Relaxed structures from a DFT study of these cases:
- a 2-atom Pt cluster on TiN(111), with a full layer of NH in the places of the next N
- a single Pt adatom on TiN(111), with a full layer of NH in the places of the next N
- a 3-atom Pt cluster on TiN(111), with a full layer of NH in the places of the next N
- a 4-atom Pt cluster on TiN(111), with a full layer of NH in the places of the next N
- a 5-atom Pt cluster on TiN(111), with a full layer of NH in the places of the next N
- a 6-atom Pt cluster on TiN(111), with a full layer of NH in the places of the next N

They can include metastable forms and reference structures, such as a clean host or a free molecule. Learned potentials proposed many of the starting structures, and made any amorphous part.

A slab (H12N48O12Pt3Ti48), relaxed in RPBE with the first 48 atoms held:
123
Lattice="10.3475 0 0 -5.1737 8.9612 0 0 0 28.9" pbc="T T F"
O 1.725 0 2
O 6.898 0 2
O -0.862 1.494 2
O 4.311 1.494 2
O 1.725 2.987 2
O 6.898 2.987 2
O -0.862 4.481 2
O 4.311 4.481 2
O -3.449 5.974 2
O 1.725 5.974 2
O -0.862 7.468 2
O 4.311 7.468 2
Ti 3.449 0 2.95
Ti 8.623 0 2.95
Ti 0.862 1.494 2.95
Ti 6.036 1.494 2.95
Ti -1.725 2.987 2.95
Ti 3.449 2.987 2.95
Ti 0.862 4.481 2.95
Ti 6.036 4.481 2.95
Ti -1.725 5.974 2.95
Ti 3.449 5.974 2.95
Ti -4.312 7.468 2.95
Ti 0.862 7.468 2.95
N 0 0 4.17
N 5.174 0 4.17
N 2.587 1.494 4.17
N 7.761 1.494 4.17
N 0 2.987 4.17
N 5.174 2.987 4.17
N -2.587 4.481 4.17
N 2.587 4.481 4.17
N 0 5.974 4.17
N 5.174 5.974 4.17
N -2.587 7.468 4.17
N 2.587 7.468 4.17
Ti 1.725 0 5.389
Ti 6.898 0 5.389
Ti -0.862 1.494 5.389
Ti 4.311 1.494 5.389
Ti 1.725 2.987 5.389
Ti 6.898 2.987 5.389
Ti -0.862 4.481 5.389
Ti 4.311 4.481 5.389
Ti -3.449 5.974 5.389
Ti 1.725 5.974 5.389
Ti -0.862 7.468 5.389
Ti 4.311 7.468 5.389
N 8.624 0.002 6.642
N 0.864 1.493 6.643
N 6.04 1.491 6.641
N 3.451 2.983 6.638
N 8.621 2.988 6.643
N 0.861 4.479 6.637
N 6.034 4.481 6.636
N -1.729 5.974 6.638
N 3.447 5.974 6.641
N 0.863 7.466 6.641
N 6.032 7.47 6.641
N -1.723 8.96 6.636
Ti 10.339 0.001 7.893
Ti 2.596 1.483 7.888
Ti 7.766 1.487 7.893
Ti 0 2.987 7.883
Ti 5.183 2.988 7.878
Ti 2.582 4.473 7.872
Ti 7.747 4.484 7.888
Ti -0.004 5.967 7.872
Ti 5.171 5.966 7.87
Ti -2.591 7.476 7.878
Ti 2.588 7.47 7.884
Ti -0.006 8.955 7.87
N 1.724 0 9.122
N 4.324 1.486 9.122
N 9.475 1.477 9.142
N 1.729 2.991 9.114
N 6.899 2.987 9.122
N -0.862 4.486 9.114
N 4.314 4.478 9.118
N 1.722 5.969 9.109
N 6.886 5.982 9.122
N -0.866 7.468 9.118
N 4.295 7.484 9.133
N 1.747 8.955 9.133
Ti 0.874 1.516 10.342
Ti 6.011 1.482 10.329
Ti -1.712 3.009 10.342
Ti 6.039 7.44 10.329
Ti 3.445 2.985 10.364
Ti 0.86 4.477 10.388
Ti 6.034 4.473 10.4
Ti -1.724 5.97 10.364
Ti 3.45 5.971 10.362
Ti 0.859 7.467 10.362
Ti -1.73 8.955 10.4
Ti 3.443 8.951 10.485
N 0.018 3.018 11.442
N 2.592 1.494 11.467
N 5.183 2.975 11.475
N -2.589 4.485 11.467
N 2.593 4.473 11.461
N -0.01 5.975 11.461
N 5.171 5.972 11.464
N 2.547 7.399 11.461
N -2.602 7.47 11.475
N -0.001 8.958 11.464
N 0.023 0.061 11.593
N 7.802 1.544 11.593
H 7.131 1.904 12.283
H -4.503 8.621 12.282
H 2.547 1.511 12.486
H -0.072 2.863 12.45
H 5.086 2.981 12.492
H -2.551 4.455 12.486
H 2.587 4.49 12.481
H 0.008 5.979 12.481
H 5.136 6.033 12.484
H -2.549 7.389 12.491
H 2.568 7.435 12.486
H 0.07 8.958 12.484
Pt 8.952 0.57 13.128
Pt 7.719 0.894 15.304
Pt 4.68 8.624 15.302

A slab (H12N48O12Pt3Ti48), relaxed in PBEsol with the first 48 atoms held:
123
Lattice="10.3475 0 0 -5.1737 8.9612 0 0 0 28.9" pbc="T T F"
O 1.725 0 2
O 6.898 0 2
O -0.862 1.494 2
O 4.311 1.494 2
O 1.725 2.987 2
O 6.898 2.987 2
O -0.862 4.481 2
O 4.311 4.481 2
O -3.449 5.974 2
O 1.725 5.974 2
O -0.862 7.468 2
O 4.311 7.468 2
Ti 3.449 0 2.95
Ti 8.623 0 2.95
Ti 0.862 1.494 2.95
Ti 6.036 1.494 2.95
Ti -1.725 2.987 2.95
Ti 3.449 2.987 2.95
Ti 0.862 4.481 2.95
Ti 6.036 4.481 2.95
Ti -1.725 5.974 2.95
Ti 3.449 5.974 2.95
Ti -4.312 7.468 2.95
Ti 0.862 7.468 2.95
N 0 0 4.17
N 5.174 0 4.17
N 2.587 1.494 4.17
N 7.761 1.494 4.17
N 0 2.987 4.17
N 5.174 2.987 4.17
N -2.587 4.481 4.17
N 2.587 4.481 4.17
N 0 5.974 4.17
N 5.174 5.974 4.17
N -2.587 7.468 4.17
N 2.587 7.468 4.17
Ti 1.725 0 5.389
Ti 6.898 0 5.389
Ti -0.862 1.494 5.389
Ti 4.311 1.494 5.389
Ti 1.725 2.987 5.389
Ti 6.898 2.987 5.389
Ti -0.862 4.481 5.389
Ti 4.311 4.481 5.389
Ti -3.449 5.974 5.389
Ti 1.725 5.974 5.389
Ti -0.862 7.468 5.389
Ti 4.311 7.468 5.389
N 8.624 0.002 6.594
N 0.865 1.493 6.595
N 6.039 1.492 6.593
N -1.727 2.989 6.595
N 3.453 2.982 6.591
N 0.861 4.479 6.589
N 6.034 4.481 6.591
N -1.73 5.975 6.591
N 3.448 5.973 6.591
N 0.862 7.466 6.591
N 6.033 7.47 6.593
N -1.723 8.96 6.591
Ti 10.341 0.002 7.808
Ti 2.596 1.484 7.81
Ti 7.766 1.489 7.808
Ti 0 2.987 7.802
Ti 5.182 2.987 7.801
Ti 2.583 4.473 7.791
Ti 7.748 4.484 7.81
Ti -0.005 5.967 7.791
Ti 5.169 5.97 7.794
Ti -2.592 7.475 7.801
Ti 2.586 7.467 7.795
Ti -0.002 8.955 7.794
N 1.726 0 9.016
N 4.324 1.486 9.017
N 9.476 1.477 9.027
N 1.73 2.993 9.005
N 6.898 2.988 9.016
N -0.86 4.488 9.005
N 4.315 4.476 9.011
N 1.72 5.966 8.996
N 6.886 5.981 9.017
N -0.868 7.468 9.011
N 4.296 7.483 9.019
N 1.746 8.955 9.019
Ti 0.876 1.517 10.199
Ti 6.015 1.485 10.197
Ti -1.712 3.011 10.199
Ti 3.447 2.987 10.226
Ti 0.857 4.472 10.247
Ti -1.724 5.972 10.226
Ti 3.445 5.968 10.217
Ti 6.039 7.445 10.197
Ti 0.859 7.461 10.217
Ti 6.031 4.484 10.266
Ti 3.432 8.932 10.299
Ti -1.72 8.959 10.266
N 2.591 1.495 11.301
N 0.012 3.009 11.28
N 5.185 2.977 11.312
N -2.588 4.485 11.301
N 2.59 4.471 11.295
N -0.01 5.972 11.295
N 5.167 5.978 11.302
N 2.534 7.376 11.288
N -2.602 7.473 11.312
N 0.007 8.957 11.302
N 0.034 0.069 11.413
N 7.803 1.557 11.413
H 7.143 1.928 12.12
H -4.489 8.642 12.12
H 2.548 1.516 12.324
H -0.093 2.825 12.286
H 5.084 2.987 12.332
H -2.548 4.458 12.324
H 2.583 4.516 12.317
H 0.032 5.989 12.317
H 5.06 6.102 12.32
H -2.542 7.39 12.332
H 2.547 7.4 12.325
H 0.167 8.927 12.32
Pt 8.874 0.435 12.816
Pt 7.371 0.257 14.774
Pt 4.3 8.004 14.773

A slab (H12N48O12Pt4Ti48), relaxed in r2SCAN+rVV10 with the first 48 atoms held:
124
Lattice="10.3475 0 0 -5.1737 8.9612 0 0 0 28.9" pbc="T T F"
O 1.725 0 2
O 6.898 0 2
O -0.862 1.494 2
O 4.311 1.494 2
O 1.725 2.987 2
O 6.898 2.987 2
O -0.862 4.481 2
O 4.311 4.481 2
O -3.449 5.974 2
O 1.725 5.974 2
O -0.862 7.468 2
O 4.311 7.468 2
Ti 3.449 0 2.95
Ti 8.623 0 2.95
Ti 0.862 1.494 2.95
Ti 6.036 1.494 2.95
Ti -1.725 2.987 2.95
Ti 3.449 2.987 2.95
Ti 0.862 4.481 2.95
Ti 6.036 4.481 2.95
Ti -1.725 5.974 2.95
Ti 3.449 5.974 2.95
Ti -4.312 7.468 2.95
Ti 0.862 7.468 2.95
N 0 0 4.17
N 5.174 0 4.17
N 2.587 1.494 4.17
N 7.761 1.494 4.17
N 0 2.987 4.17
N 5.174 2.987 4.17
N -2.587 4.481 4.17
N 2.587 4.481 4.17
N 0 5.974 4.17
N 5.174 5.974 4.17
N -2.587 7.468 4.17
N 2.587 7.468 4.17
Ti 1.725 0 5.389
Ti 6.898 0 5.389
Ti -0.862 1.494 5.389
Ti 4.311 1.494 5.389
Ti 1.725 2.987 5.389
Ti 6.898 2.987 5.389
Ti -0.862 4.481 5.389
Ti 4.311 4.481 5.389
Ti -3.449 5.974 5.389
Ti 1.725 5.974 5.389
Ti -0.862 7.468 5.389
Ti 4.311 7.468 5.389
N 3.449 0.002 6.609
N 8.62 0.001 6.606
N 0.864 1.498 6.606
N 6.034 1.496 6.61
N -1.723 2.989 6.61
N 3.452 2.992 6.612
N 0.866 4.484 6.614
N 6.039 4.48 6.614
N -1.722 5.971 6.612
N 3.451 5.974 6.61
N -4.31 7.466 6.606
N 0.86 7.468 6.61
Ti 0.002 0.003 7.803
Ti 5.17 0.003 7.825
Ti 2.59 1.503 7.82
Ti 7.756 1.502 7.822
Ti 0.004 2.995 7.825
Ti 5.178 2.99 7.835
Ti -2.578 4.478 7.842
Ti 2.596 4.489 7.841
Ti 0.004 5.977 7.836
Ti 5.178 5.973 7.825
Ti -2.584 7.465 7.82
Ti 2.582 7.465 7.821
N 1.731 0.001 9.024
N 6.897 0.001 9.034
N -0.861 1.5 9.029
N 1.726 2.989 9.048
N -3.449 5.976 9.048
N 4.313 7.464 9.029
N 4.315 1.494 9.051
N 6.9 2.99 9.06
N -0.866 4.479 9.063
N 4.307 4.486 9.063
N 1.726 5.974 9.06
N -0.859 7.471 9.051
Ti 3.459 0.005 10.309
Ti 8.641 0.005 10.262
Ti 0.871 1.485 10.28
Ti 6.062 1.499 10.306
Ti 3.44 2.972 10.318
Ti 8.613 2.98 10.331
Ti 0.849 4.477 10.304
Ti 6.023 4.494 10.304
Ti -1.733 5.998 10.317
Ti 3.439 5.991 10.331
Ti -4.303 7.485 10.282
Ti 0.889 7.472 10.307
N 0.009 0.002 11.275
N 2.584 1.487 11.332
N 7.769 1.479 11.342
N -2.589 7.478 11.332
N 2.596 7.485 11.34
N 5.189 0.002 11.355
N 0.002 2.974 11.354
N 5.172 2.988 11.354
N -2.593 4.489 11.359
N 2.581 4.476 11.359
N -0.001 5.978 11.354
N 5.176 5.99 11.355
H 7.817 1.2 12.373
H 2.437 1.384 12.398
H 0.027 2.823 12.364
H 5.184 2.948 12.37
H 2.579 4.492 12.375
H 7.753 4.468 12.375
H 0.009 6.01 12.37
H 5.197 6.137 12.365
H -2.734 7.573 12.399
H 2.644 7.761 12.378
H -0.016 8.959 12.374
H 5.131 8.957 12.36
Pt 2.625 8.932 14.167
Pt 4.997 8.944 14.286
Pt 1.999 1.206 14.385
Pt -3.163 7.744 14.386

A slab (H12N48O12Pt4Ti48), relaxed in r2SCAN+rVV10 with the first 48 atoms held:
124
Lattice="10.3475 0 0 -5.1737 8.9612 0 0 0 28.9" pbc="T T F"
O 1.725 0 2
O 6.898 0 2
O -0.862 1.494 2
O 4.311 1.494 2
O 1.725 2.987 2
O 6.898 2.987 2
O -0.862 4.481 2
O 4.311 4.481 2
O -3.449 5.974 2
O 1.725 5.974 2
O -0.862 7.468 2
O 4.311 7.468 2
Ti 3.449 0 2.95
Ti 8.623 0 2.95
Ti 0.862 1.494 2.95
Ti 6.036 1.494 2.95
Ti -1.725 2.987 2.95
Ti 3.449 2.987 2.95
Ti 0.862 4.481 2.95
Ti 6.036 4.481 2.95
Ti -1.725 5.974 2.95
Ti 3.449 5.974 2.95
Ti -4.312 7.468 2.95
Ti 0.862 7.468 2.95
N 0 0 4.17
N 5.174 0 4.17
N 2.587 1.494 4.17
N 7.761 1.494 4.17
N 0 2.987 4.17
N 5.174 2.987 4.17
N -2.587 4.481 4.17
N 2.587 4.481 4.17
N 0 5.974 4.17
N 5.174 5.974 4.17
N -2.587 7.468 4.17
N 2.587 7.468 4.17
Ti 1.725 0 5.389
Ti 6.898 0 5.389
Ti -0.862 1.494 5.389
Ti 4.311 1.494 5.389
Ti 1.725 2.987 5.389
Ti 6.898 2.987 5.389
Ti -0.862 4.481 5.389
Ti 4.311 4.481 5.389
Ti -3.449 5.974 5.389
Ti 1.725 5.974 5.389
Ti -0.862 7.468 5.389
Ti 4.311 7.468 5.389
N 3.449 0.002 6.608
N 8.623 0.004 6.61
N 0.864 1.494 6.611
N 6.04 1.497 6.61
N -1.721 2.99 6.611
N 3.453 2.987 6.612
N 0.866 4.48 6.611
N 6.038 4.483 6.611
N -1.725 5.975 6.608
N 3.449 5.973 6.611
N 0.862 7.469 6.607
N 6.032 7.469 6.61
Ti -0.003 0.005 7.829
Ti 5.175 0.008 7.815
Ti 2.589 1.498 7.831
Ti 7.769 1.506 7.834
Ti 0.01 2.986 7.831
Ti 5.184 2.992 7.83
Ti -2.584 4.482 7.832
Ti 2.596 4.475 7.836
Ti 0.001 5.974 7.817
Ti 5.171 5.975 7.83
Ti -2.596 7.47 7.815
Ti 2.587 7.471 7.814
N 1.727 0.002 9.044
N 6.901 0 9.036
N 4.309 1.497 9.045
N -0.865 4.481 9.046
N -3.447 5.976 9.045
N 1.728 5.977 9.037
N -0.858 7.469 9.026
N 4.319 7.469 9.046
N 9.484 1.492 9.057
N 1.723 2.991 9.058
N 6.897 2.987 9.058
N 4.31 4.487 9.057
Ti 0.864 1.5 10.3
Ti 6.027 1.488 10.295
Ti 3.438 2.997 10.31
Ti 8.612 2.987 10.31
Ti 0.851 4.499 10.299
Ti 6.035 4.485 10.3
Ti -1.717 5.992 10.303
Ti 3.449 6.002 10.315
Ti -4.274 7.474 10.309
Ti 0.878 7.474 10.302
Ti 3.451 8.947 10.312
Ti -1.715 8.955 10.298
N 0.002 5.98 11.312
N -2.574 7.47 11.324
N 2.588 7.471 11.329
N 0.002 8.96 11.31
N 0.006 0 11.355
N 2.589 1.491 11.354
N 7.755 1.488 11.353
N -0.004 2.993 11.354
N 5.17 2.985 11.354
N -2.585 4.487 11.354
N 2.582 4.491 11.354
N 5.18 5.979 11.356
H 2.636 1.372 12.366
H 7.705 1.387 12.366
H 0.001 3.002 12.371
H 5.177 2.962 12.37
H -2.543 4.591 12.367
H 2.535 4.577 12.368
H 5.181 6.026 12.373
H -0.006 6.074 12.393
H -2.482 7.476 12.443
H 2.465 7.478 12.45
H -0.005 8.877 12.391
H 5.182 8.906 12.372
Pt -0.035 6.297 14.339
Pt -2.289 7.491 14.334
Pt 2.215 7.496 14.324
Pt -0.038 8.691 14.343

A slab (H12N48O12Pt4Ti48), relaxed in r2SCAN+rVV10 with the first 48 atoms held:
124
Lattice="10.3475 0 0 -5.1737 8.9612 0 0 0 28.9" pbc="T T F"
O 1.725 0 2
O 6.898 0 2
O -0.862 1.494 2
O 4.311 1.494 2
O 1.725 2.987 2
O 6.898 2.987 2
O -0.862 4.481 2
O 4.311 4.481 2
O -3.449 5.974 2
O 1.725 5.974 2
O -0.862 7.468 2
O 4.311 7.468 2
Ti 3.449 0 2.95
Ti 8.623 0 2.95
Ti 0.862 1.494 2.95
Ti 6.036 1.494 2.95
Ti -1.725 2.987 2.95
Ti 3.449 2.987 2.95
Ti 0.862 4.481 2.95
Ti 6.036 4.481 2.95
Ti -1.725 5.974 2.95
Ti 3.449 5.974 2.95
Ti -4.312 7.468 2.95
Ti 0.862 7.468 2.95
N 0 0 4.17
N 5.174 0 4.17
N 2.587 1.494 4.17
N 7.761 1.494 4.17
N 0 2.987 4.17
N 5.174 2.987 4.17
N -2.587 4.481 4.17
N 2.587 4.481 4.17
N 0 5.974 4.17
N 5.174 5.974 4.17
N -2.587 7.468 4.17
N 2.587 7.468 4.17
Ti 1.725 0 5.389
Ti 6.898 0 5.389
Ti -0.862 1.494 5.389
Ti 4.311 1.494 5.389
Ti 1.725 2.987 5.389
Ti 6.898 2.987 5.389
Ti -0.862 4.481 5.389
Ti 4.311 4.481 5.389
Ti -3.449 5.974 5.389
Ti 1.725 5.974 5.389
Ti -0.862 7.468 5.389
Ti 4.311 7.468 5.389
N 3.45 0.003 6.605
N 0.862 1.49 6.609
N 6.037 1.495 6.604
N -1.722 2.985 6.602
N 3.445 2.988 6.608
N 0.862 4.48 6.605
N 6.033 4.482 6.602
N -1.722 5.978 6.601
N 3.446 5.972 6.609
N 0.864 7.47 6.605
N 6.035 7.467 6.605
N 3.452 8.958 6.608
Ti 5.176 0.005 7.81
Ti 2.587 1.49 7.819
Ti 7.766 1.489 7.807
Ti 0.004 2.983 7.812
Ti 5.167 2.99 7.807
Ti -2.587 4.481 7.786
Ti 2.577 4.476 7.829
Ti 0.01 5.978 7.807
Ti 5.168 5.976 7.811
Ti -2.589 7.478 7.808
Ti 2.584 7.466 7.819
Ti 5.175 8.95 7.829
N -0.862 1.495 9.042
N 4.311 1.49 9.044
N 6.895 2.982 9.018
N -0.857 4.477 9.022
N 4.312 4.481 9.042
N 6.893 5.977 9.022
N -0.861 7.47 9.026
N 1.722 8.959 9.044
N 1.723 0.001 9.055
N 1.724 2.994 9.057
N 1.726 5.973 9.055
N 4.318 7.471 9.057
Ti 8.613 0.021 10.311
Ti 0.864 1.513 10.291
Ti 6.032 1.487 10.302
Ti 3.471 2.989 10.31
Ti 8.606 2.99 10.275
Ti 0.855 4.504 10.336
Ti 6.046 4.468 10.274
Ti -1.733 5.96 10.252
Ti 3.465 5.986 10.292
Ti 0.85 7.445 10.299
Ti -4.288 7.473 10.335
Ti -1.738 8.94 10.298
N 2.589 1.496 11.346
N 7.754 1.5 11.323
N -0.013 2.994 11.347
N 5.182 2.985 11.323
N 7.756 4.473 11.263
N -0.02 5.978 11.333
N 5.186 5.966 11.347
N -2.575 7.453 11.333
N 2.588 7.471 11.346
N -0.007 8.95 11.347
N -0.002 0.009 11.352
N 2.596 4.484 11.352
H 0.017 0.004 12.368
H 5.18 0.015 12.366
H 2.614 1.463 12.361
H 7.732 1.673 12.396
H -0.153 3.044 12.357
H 5.335 3.058 12.393
H -2.566 4.521 12.359
H 2.585 4.496 12.368
H 5.304 5.867 12.356
H -0.314 6.093 12.376
H -2.328 7.257 12.375
H 2.547 7.475 12.362
Pt -1.298 6.693 14.089
Pt -2.507 4.641 14.242
Pt 7.775 2.138 14.361
Pt 5.69 3.364 14.37

A slab (H12N48O12Pt4Ti48), relaxed in r2SCAN+rVV10 with the first 48 atoms held:
124
Lattice="10.3475 0 0 -5.1737 8.9612 0 0 0 28.9" pbc="T T F"
O 1.725 0 2
O 6.898 0 2
O -0.862 1.494 2
O 4.311 1.494 2
O 1.725 2.987 2
O 6.898 2.987 2
O -0.862 4.481 2
O 4.311 4.481 2
O -3.449 5.974 2
O 1.725 5.974 2
O -0.862 7.468 2
O 4.311 7.468 2
Ti 3.449 0 2.95
Ti 8.623 0 2.95
Ti 0.862 1.494 2.95
Ti 6.036 1.494 2.95
Ti -1.725 2.987 2.95
Ti 3.449 2.987 2.95
Ti 0.862 4.481 2.95
Ti 6.036 4.481 2.95
Ti -1.725 5.974 2.95
Ti 3.449 5.974 2.95
Ti -4.312 7.468 2.95
Ti 0.862 7.468 2.95
N 0 0 4.17
N 5.174 0 4.17
N 2.587 1.494 4.17
N 7.761 1.494 4.17
N 0 2.987 4.17
N 5.174 2.987 4.17
N -2.587 4.481 4.17
N 2.587 4.481 4.17
N 0 5.974 4.17
N 5.174 5.974 4.17
N -2.587 7.468 4.17
N 2.587 7.468 4.17
Ti 1.725 0 5.389
Ti 6.898 0 5.389
Ti -0.862 1.494 5.389
Ti 4.311 1.494 5.389
Ti 1.725 2.987 5.389
Ti 6.898 2.987 5.389
Ti -0.862 4.481 5.389
Ti 4.311 4.481 5.389
Ti -3.449 5.974 5.389
Ti 1.725 5.974 5.389
Ti -0.862 7.468 5.389
Ti 4.311 7.468 5.389
N 3.447 0 6.604
N 8.619 0 6.601
N 0.863 1.497 6.602
N 6.033 1.494 6.605
N -1.724 2.988 6.605
N 3.451 2.991 6.608
N 0.866 4.482 6.609
N 6.039 4.479 6.609
N -1.723 5.97 6.608
N 3.45 5.974 6.605
N 0.859 7.467 6.605
N 6.036 7.465 6.602
Ti 0 0 7.786
Ti 5.168 0 7.809
Ti 2.588 1.5 7.807
Ti 7.753 1.5 7.807
Ti 0.002 2.992 7.811
Ti 5.177 2.986 7.819
Ti -2.578 4.474 7.829
Ti 2.596 4.486 7.828
Ti 0.003 5.974 7.819
Ti 5.175 5.968 7.811
Ti -2.586 7.461 7.806
Ti 2.579 7.461 7.807
N 1.731 0 9.018
N 6.896 0 9.027
N -0.862 1.499 9.022
N 4.314 1.492 9.044
N 1.724 2.987 9.042
N -3.45 5.974 9.042
N -0.859 7.469 9.044
N 4.312 7.462 9.022
N 6.899 2.989 9.055
N -0.868 4.476 9.057
N 4.305 4.485 9.057
N 1.725 5.972 9.055
Ti 3.457 0 10.303
Ti 8.64 -0.001 10.254
Ti 0.868 1.478 10.274
Ti 6.061 1.494 10.297
Ti 3.436 2.968 10.311
Ti 8.607 2.97 10.332
Ti 0.844 4.472 10.292
Ti 6.018 4.488 10.292
Ti -1.737 5.993 10.31
Ti 3.433 5.991 10.334
Ti -4.305 7.483 10.274
Ti 0.888 7.467 10.298
N 0.009 0 11.264
N 5.187 0 11.347
N 2.584 1.485 11.323
N 7.767 1.475 11.333
N 0.001 2.973 11.347
N 5.17 2.986 11.346
N -0.003 5.975 11.346
N 5.175 5.989 11.347
N -2.589 7.476 11.322
N 2.594 7.486 11.332
N 2.58 4.474 11.352
N 7.754 4.487 11.352
H 5.159 0.001 12.366
H 7.813 1.167 12.372
H 2.443 1.382 12.395
H 0.027 2.822 12.356
H 5.186 2.949 12.362
H 2.576 4.493 12.368
H 7.75 4.47 12.368
H 0.012 6.013 12.361
H 5.2 6.14 12.356
H -2.729 7.575 12.395
H 2.64 7.795 12.377
H 5.128 8.96 12.359
Pt 2.613 8.935 14.095
Pt 4.995 8.957 14.243
Pt 2.006 1.216 14.363
Pt -3.156 7.758 14.363

A slab (H12N48O12Pt4Ti48), relaxed in r2SCAN+rVV10 with the first 48 atoms held:
124
Lattice="10.3475 0 0 -5.1737 8.9612 0 0 0 28.9" pbc="T T F"
O 1.725 0 2
O 6.898 0 2
O -0.862 1.494 2
O 4.311 1.494 2
O 1.725 2.987 2
O 6.898 2.987 2
O -0.862 4.481 2
O 4.311 4.481 2
O -3.449 5.974 2
O 1.725 5.974 2
O -0.862 7.468 2
O 4.311 7.468 2
Ti 3.449 0 2.95
Ti 8.623 0 2.95
Ti 0.862 1.494 2.95
Ti 6.036 1.494 2.95
Ti -1.725 2.987 2.95
Ti 3.449 2.987 2.95
Ti 0.862 4.481 2.95
Ti 6.036 4.481 2.95
Ti -1.725 5.974 2.95
Ti 3.449 5.974 2.95
Ti -4.312 7.468 2.95
Ti 0.862 7.468 2.95
N 0 0 4.17
N 5.174 0 4.17
N 2.587 1.494 4.17
N 7.761 1.494 4.17
N 0 2.987 4.17
N 5.174 2.987 4.17
N -2.587 4.481 4.17
N 2.587 4.481 4.17
N 0 5.974 4.17
N 5.174 5.974 4.17
N -2.587 7.468 4.17
N 2.587 7.468 4.17
Ti 1.725 0 5.389
Ti 6.898 0 5.389
Ti -0.862 1.494 5.389
Ti 4.311 1.494 5.389
Ti 1.725 2.987 5.389
Ti 6.898 2.987 5.389
Ti -0.862 4.481 5.389
Ti 4.311 4.481 5.389
Ti -3.449 5.974 5.389
Ti 1.725 5.974 5.389
Ti -0.862 7.468 5.389
Ti 4.311 7.468 5.389
N 3.444 0.011 6.6
N 0.864 1.501 6.602
N 6.033 1.499 6.61
N -1.731 2.997 6.6
N 3.452 2.992 6.622
N 0.868 4.483 6.607
N 6.031 4.481 6.623
N -1.732 5.976 6.602
N 3.458 5.958 6.617
N 0.864 7.461 6.591
N 6.032 7.464 6.608
N 3.454 8.957 6.591
Ti -0.004 0.011 7.808
Ti 2.583 1.498 7.84
Ti 7.785 1.492 7.788
Ti -0.011 2.996 7.806
Ti -2.588 4.486 7.84
Ti -0.007 5.983 7.808
Ti -2.589 7.482 7.806
Ti 2.585 7.471 7.792
Ti -0.01 8.94 7.788
Ti 5.161 3.011 7.875
Ti 2.585 4.473 7.854
Ti 5.182 5.973 7.854
N 1.723 0.007 9.038
N -0.861 1.504 9.026
N 4.282 1.503 9.043
N 6.905 3.017 9.043
N -0.867 4.486 9.038
N 1.736 5.984 9.034
N -0.872 7.472 9.026
N 4.298 7.463 9.034
N 1.743 8.93 8.988
N 1.76 2.996 9.075
N 6.873 5.949 9.075
N 4.322 4.464 9.158
Ti 6.082 1.416 10.143
Ti 0.826 1.539 10.22
Ti 0.789 4.494 10.213
Ti -1.745 6.028 10.219
Ti -4.285 7.538 10.213
Ti 8.638 -0.001 10.255
Ti 8.612 2.957 10.257
Ti 3.424 6.019 10.309
Ti 0.856 7.455 10.255
Ti -1.693 8.956 10.258
Ti 3.437 2.978 10.533
Ti 6.051 4.488 10.533
N 5.297 2.775 11.22
N 0.008 0.035 11.332
N 7.77 1.462 11.302
N -0.017 3.01 11.337
N -0.034 5.985 11.332
N -2.597 7.494 11.337
N 2.565 7.506 11.34
N 0.023 8.938 11.302
N 2.563 1.432 11.527
N -2.521 4.471 11.527
N 2.44 4.581 11.455
N 5.16 6.152 11.455
H 1.935 0.865 12.105
H -1.715 4.73 12.104
H 5.431 2.542 12.217
H 1.772 4.515 12.225
H 5.551 6.698 12.225
H 10.24 0.046 12.342
H 5.18 0.105 12.311
H 7.668 1.542 12.311
H 0.014 6.09 12.342
H 0.022 2.938 12.351
H -2.555 7.423 12.351
H 2.552 7.528 12.355
Pt 4.169 4.728 12.532
Pt 3.41 2.404 13.224
Pt 6.561 4.224 13.224
Pt 4.762 3.701 14.911
